Relaxed structures: Rh4CuAl3

In Rh4CuAl3, every Rh atom was replaced by Co or Ru. Each began in the structure of Rh4CuAl3, and the atoms and the lattice relaxed within its symmetry.

Co4CuAl3 (R-3m), relaxed in PBEsol (VASP):
{"group": "R-3m", "cell": {"a": 3.973, "c": 19.507}, "sites": [["Al", "3b", 0, 0, 0.5], ["Al", "6c", 0, 0, 0.2521], ["Co", "6c", 0, 0, 0.1256], ["Co", "6c", 0, 0, 0.376], ["Cu", "3a", 0, 0, 0]]}

Ru4CuAl3 (R-3m), relaxed in PBEsol (VASP):
{"group": "R-3m", "cell": {"a": 4.191, "c": 20.536}, "sites": [["Al", "3b", 0, 0, 0.5], ["Al", "6c", 0, 0, 0.2493], ["Cu", "3a", 0, 0, 0], ["Ru", "6c", 0, 0, 0.1236], ["Ru", "6c", 0, 0, 0.3734]]}

Co4CuAl3 (R-3m), held on the lattice of Rh4CuAl3, relaxed in r2SCAN (VASP):
{"group": "R-3m", "cell": {"a": 4.193, "c": 20.587}, "sites": [["Al", "3b", 0, 0, 0.5], ["Al", "6c", 0, 0, 0.2523], ["Co", "6c", 0, 0, 0.1261], ["Co", "6c", 0, 0, 0.3768], ["Cu", "3a", 0, 0, 0]]}

Co4CuAl3 (R-3m), held on the lattice of Rh4CuAl3, relaxed in PBEsol (VASP):
{"group": "R-3m", "cell": {"a": 4.182, "c": 20.531}, "sites": [["Al", "3b", 0, 0, 0.5], ["Al", "6c", 0, 0, 0.2526], ["Co", "6c", 0, 0, 0.1258], ["Co", "6c", 0, 0, 0.3764], ["Cu", "3a", 0, 0, 0]]}
